Relaxed point defects in TaNCl2 (C2/m)

Each is one defect in a periodic cell, named by the atoms that it adds and removes. Nearby atoms may have rearranged, and its site needn't be the most stable one. Unless it was free, the lattice is the bulk crystal's, which may come from another functional.

Ta in place of one N atom (Cl24N11Ta13, charge -1, atomic moments summing to 0.7 μB), loosely relaxed in r2SCAN+rVV10:
48
Lattice="-2.6426 5.9685 -7.2752 -2.6426 -5.9685 -7.2752 -11.4112 0 0.3122" pbc="T T T"
Ta -14.46 0.001 -13.858
Cl -5.5 0.002 -13.191
Cl -8.375 -1.661 -11.665
Cl -13.915 0.004 -11.654
Cl -8.374 1.655 -11.676
Cl -5.236 -1.885 -9.903
Cl -10.951 0.01 -9.896
Cl -5.231 1.895 -9.894
Cl -7.807 -3.572 -8.764
Cl -7.806 3.563 -8.747
Cl -7.884 0.002 -8.59
Cl -13.655 -1.988 -8.469
Cl -13.655 1.995 -8.46
Ta -10.176 -3.92 -7.66
Ta -4.61 -2.04 -7.677
Ta -10.329 0.001 -7.696
Ta -4.607 2.038 -7.667
Ta -10.174 3.92 -7.651
N -4.77 -4.04 -7.533
N -4.771 4.038 -7.52
N -4.763 0 -7.416
N -10.339 -1.945 -7.318
N -10.338 1.945 -7.309
N -12.001 -3.977 -6.883
N -11.999 3.976 -6.874
N -12.092 0 -6.811
N -6.314 -2.028 -6.702
N -6.311 2.024 -6.689
Ta -6.487 -4.069 -6.543
Ta -12.117 -2.015 -6.463
Ta -6.463 -0.001 -6.51
Ta -12.115 2.014 -6.455
Ta -6.486 4.066 -6.535
Cl -3.102 -2.058 -5.698
Cl -3.101 2.049 -5.688
Cl -8.863 -0.004 -5.555
Cl -8.804 -3.717 -5.529
Cl -8.806 3.721 -5.519
Cl -11.523 -2.036 -4.246
Cl -5.858 -0.021 -4.239
Cl -11.522 2.024 -4.238
Cl -8.189 -2.032 -2.59
Cl -3.162 -0.008 -2.607
Cl -8.193 2.03 -2.597
Cl -10.987 -0.004 -1.399
Ta -5.168 -0.002 -0.971
Ta -1.813 -0.001 -0.591
N -7.237 0.001 -0.2

Ta in place of one N atom (Cl24N11Ta13, charge -3, atomic moments summing to 0.8 μB), loosely relaxed in r2SCAN+rVV10:
48
Lattice="-2.6426 5.9685 -7.2752 -2.6426 -5.9685 -7.2752 -11.4112 0 0.3122" pbc="T T T"
Ta -14.531 0.002 -13.899
Cl -5.493 -0.001 -13.178
Cl -8.414 -1.68 -11.653
Cl -13.928 0.003 -11.681
Cl -8.397 1.659 -11.671
Cl -5.247 -1.844 -9.931
Cl -10.932 0.01 -9.857
Cl -5.252 1.866 -9.922
Cl -7.82 -3.555 -8.776
Cl -7.83 3.544 -8.757
Cl -7.873 -0.004 -8.582
Cl -13.632 -1.965 -8.475
Cl -13.639 1.976 -8.471
Ta -4.643 -2.056 -7.69
Ta -4.647 2.047 -7.678
Ta -10.176 -3.934 -7.636
Ta -10.317 0.004 -7.643
Ta -10.185 3.939 -7.638
N -4.67 -4.021 -7.538
N -4.698 4.02 -7.493
N -10.322 -1.947 -7.286
N -4.657 0.002 -7.332
N -10.325 1.954 -7.285
N -12.016 -3.963 -6.884
N -12.024 3.968 -6.883
N -12.094 0.002 -6.796
N -6.325 -2.042 -6.693
N -6.325 2.03 -6.684
Ta -6.45 -4.152 -6.602
Ta -6.468 4.122 -6.58
Ta -12.119 -2.015 -6.453
Ta -6.396 -0.018 -6.54
Ta -12.122 2.021 -6.45
Cl -3.066 -2.083 -5.692
Cl -3.065 2.072 -5.683
Cl -8.796 -3.774 -5.532
Cl -8.868 0.006 -5.543
Cl -8.813 3.778 -5.522
Cl -11.506 -2.027 -4.228
Cl -5.886 -0.022 -4.228
Cl -11.505 2.027 -4.226
Cl -3.191 -0.015 -2.682
Cl -8.211 -2.049 -2.585
Cl -8.207 2.059 -2.583
Cl -10.959 0.005 -1.355
Ta -5.162 -0.001 -1.03
Ta -1.989 0.001 -0.6
N -7.251 0.002 -0.217

Cl in place of one N atom (Cl49N23Ta24, charge +2), loosely relaxed in r2SCAN+rVV10:
96
Lattice="8.7686 5.9685 -7.5874 -8.3482 7.9581 -7.119 8.3482 7.9581 7.119" pbc="T T T"
Cl 3.026 13.928 -12.02
Cl 0.527 11.949 -10.132
Cl 3.52 11.901 -8.959
Cl 3.558 15.909 -8.957
Cl -2.287 10.512 -8.834
Ta 1.34 7.959 -8.226
Ta 6.879 9.949 -8.165
Ta 6.872 13.93 -8.114
Ta 6.864 17.898 -8.128
Ta 1.243 11.964 -7.975
Ta -4.61 9.961 -7.89
Cl -1.361 7.958 -7.76
N 6.777 7.958 -7.807
N 6.751 11.932 -7.794
N 6.748 15.915 -7.76
N 6.746 19.9 -7.814
N 0.831 9.814 -7.712
N 1.071 13.905 -7.674
N -4.678 7.959 -7.57
N 5.117 9.93 -7.249
N 5.114 13.917 -7.184
N 5.109 17.914 -7.195
Ta 5.036 11.925 -6.865
N -0.502 11.989 -6.948
Ta 5.075 7.959 -6.843
Ta 5.03 15.915 -6.825
Ta -0.828 10.166 -6.731
Ta -0.687 13.991 -6.679
Ta -6.43 7.96 -6.609
Cl 8.347 5.959 -6.087
Cl 8.325 9.951 -6.061
Cl 2.628 7.958 -6.049
Cl 8.33 13.905 -6.026
Cl 8.317 17.934 -6.043
Cl 2.619 11.79 -5.907
Cl 2.64 15.917 -5.897
Cl -3.126 6.01 -5.768
Cl -3.126 9.914 -5.768
Cl 11.362 9.913 -4.845
Cl 11.382 13.875 -4.806
Cl 11.374 17.987 -4.846
Cl 5.692 4.033 -4.702
Cl 5.716 7.954 -4.678
Cl 5.681 11.877 -4.691
Cl -0.079 6.15 -4.622
Cl -0.078 9.765 -4.623
Cl 5.689 15.921 -4.644
Cl -0.004 13.986 -4.514
Cl 9 15.923 -3.262
Cl 8.874 7.955 -3.04
Cl 8.872 11.928 -3.012
Cl 3.162 6.012 -2.866
Cl 3.07 13.902 -2.944
Cl 3.072 17.929 -2.946
Cl -2.554 3.996 -2.761
Cl 3.155 9.908 -2.848
Cl -2.576 7.979 -2.703
Cl -2.574 11.901 -2.722
Cl 11.893 15.922 -1.963
Cl 11.865 11.973 -1.844
Cl 6.059 13.359 -1.711
Cl 6.209 6.018 -1.624
Cl 6.206 9.899 -1.617
Cl 0.441 15.915 -1.574
Cl 0.459 4.017 -1.543
Cl 0.461 7.968 -1.493
Cl 0.446 11.887 -1.52
Ta 15.216 13.928 -1.059
Ta 9.601 7.956 -0.891
Ta 9.59 11.91 -0.855
Ta 3.737 13.917 -0.77
Ta 3.786 5.971 -0.677
Ta 3.786 9.943 -0.66
N 9.419 9.968 -0.557
N 9.178 14.06 -0.594
N 3.66 3.99 -0.348
N 3.7 7.955 -0.292
N 3.656 11.927 -0.344
N 13.463 13.944 -0.132
N 7.854 7.957 0.075
N 2.02 1.99 0.164
N 2.039 5.97 0.229
N 7.847 11.884 0.173
Ta 13.384 11.948 0.245
N 2.019 13.93 0.162
N 2.047 9.942 0.264
Ta 7.665 9.881 0.441
Ta 7.52 13.708 0.389
Ta 1.922 3.983 0.562
Ta 1.942 7.952 0.602
Ta 1.922 11.936 0.564
Cl 10.971 12.085 1.209
Cl 5.324 5.93 1.4
Cl 5.324 9.98 1.409
Cl 8.35 9.881 2.604
Cl 5.762 7.959 4.355
